Relaxed surfaces of Sb5ReS4O28 (P1)

Miller indices refer to the conventional cell with roughly a = 8.4 Å, b = 4.9 Å, c = 11.6 Å, alpha = 90.0°, beta = 104.1°, gamma = 90.0°. A slab's termination, or an adsorbate's site, needn't be the most stable one. Unless it was free, the lattice is the bulk crystal's, which may come from another functional.

A (001) slab (28 O, 1 Re, 4 S and 5 Sb atoms), relaxed in r2SCAN+rVV10 with the first 15 atoms held:
38
Lattice="4.8718 0 0 -0.0073 8.4509 0 0 0 25.3868" pbc="T T F"
O 1.537 0.186 11.441
O 3.931 1.259 11.433
O 1.796 2.78 11.404
O 3.97 4.25 11.499
O 1.639 5.542 11.482
O 4.16 7.152 11.485
Sb 2.481 4.349 12.753
Sb 4.831 8.339 12.832
O 0.746 1.398 13.707
O 3.235 2.879 13.766
O 0.867 4.197 13.793
O 3.255 5.661 13.904
O 0.834 7.045 13.9
O 3.227 8.436 13.854
Sb 4.862 2.825 14.765
O 4.864 2.784 7.258
O 2.412 7.075 7.269
S 0 2.806 8.666
S 2.417 7.045 8.677
O 0.892 1.717 9.238
O 3.491 2.561 9.242
O 0.512 4.115 9.216
O 3.311 5.95 9.211
O 1.021 6.84 9.232
O 2.905 8.361 9.26
Sb 4.86 5.63 10.548
Re 2.43 1.405 10.56
Sb 2.445 7.041 14.931
O 3.845 1.601 16.074
O 1.571 2.529 16.057
O 4.336 4.317 16.109
O 1.899 0.11 16.176
O 1.409 5.813 16.205
O 4.017 6.757 16.216
S 2.447 1.45 16.653
S -0.005 5.594 16.722
O 2.466 1.516 18.059
O 4.848 5.537 18.13

A (001) slab (56 O, 2 Re, 8 S and 10 Sb atoms), relaxed in r2SCAN+rVV10 with the first 40 atoms held:
76
Lattice="4.8718 0 0 -0.0073 8.4509 0 0 0 36.5914" pbc="T T F"
Sb 2.481 4.349 12.753
Sb 4.831 8.339 12.832
O 0.746 1.398 13.707
O 3.235 2.879 13.766
O 0.867 4.197 13.793
O 3.255 5.661 13.904
O 0.834 7.045 13.9
O 3.227 8.436 13.854
Sb 4.862 2.825 14.765
Sb 2.444 7.041 14.924
O 3.84 1.613 16.085
O 1.56 2.52 16.075
O 4.351 4.316 16.126
O 1.903 0.106 16.164
O 1.406 5.826 16.202
O 4.01 6.754 16.206
S 2.444 1.44 16.65
S -0.003 5.606 16.716
O 2.461 1.479 18.061
O 4.852 5.575 18.127
O 2.422 4.252 18.479
O 0.011 8.433 18.465
S 2.433 4.229 19.887
S 0.014 8.447 19.873
O 0.523 1.305 20.425
O 3.337 3.144 20.418
O 1.043 4.019 20.446
O 0.912 7.364 20.44
O 3.507 8.188 20.442
O 2.912 5.55 20.464
Sb 0.007 2.817 21.751
Re 2.442 7.042 21.761
O 1.549 5.823 22.646
O 3.943 6.896 22.638
O 1.807 8.417 22.608
O 3.989 1.436 22.704
O 1.658 2.728 22.687
O 4.179 4.338 22.69
Sb 2.5 1.535 23.957
Sb 4.85 5.525 24.037
O 4.861 2.78 7.257
O 2.415 7.08 7.264
S -0.002 2.804 8.664
S 2.418 7.048 8.672
O 0.89 1.716 9.238
O 3.489 2.56 9.241
O 0.51 4.114 9.211
O 3.313 5.952 9.205
O 1.022 6.84 9.226
O 2.905 8.363 9.259
Sb 4.861 5.631 10.543
Re 2.429 1.406 10.56
O 1.539 0.183 11.44
O 3.931 1.261 11.433
O 1.791 2.779 11.404
O 3.969 4.25 11.495
O 1.641 5.54 11.475
O 4.162 7.154 11.478
O 0.76 7.037 24.9
O 3.257 0.06 24.957
O 0.883 1.383 24.986
O 3.27 2.851 25.107
O 0.853 4.236 25.111
O 3.245 5.619 25.059
Sb 0.01 0.011 25.962
Sb 2.463 4.227 26.14
O 4.353 1.501 27.306
O 3.859 7.238 27.272
O 1.586 8.168 27.25
O 1.427 2.996 27.411
O 4.035 3.94 27.425
O 1.913 5.749 27.384
S 0.013 2.775 27.926
S 2.461 7.092 27.853
O 4.865 2.711 29.333
O 2.481 7.166 29.259
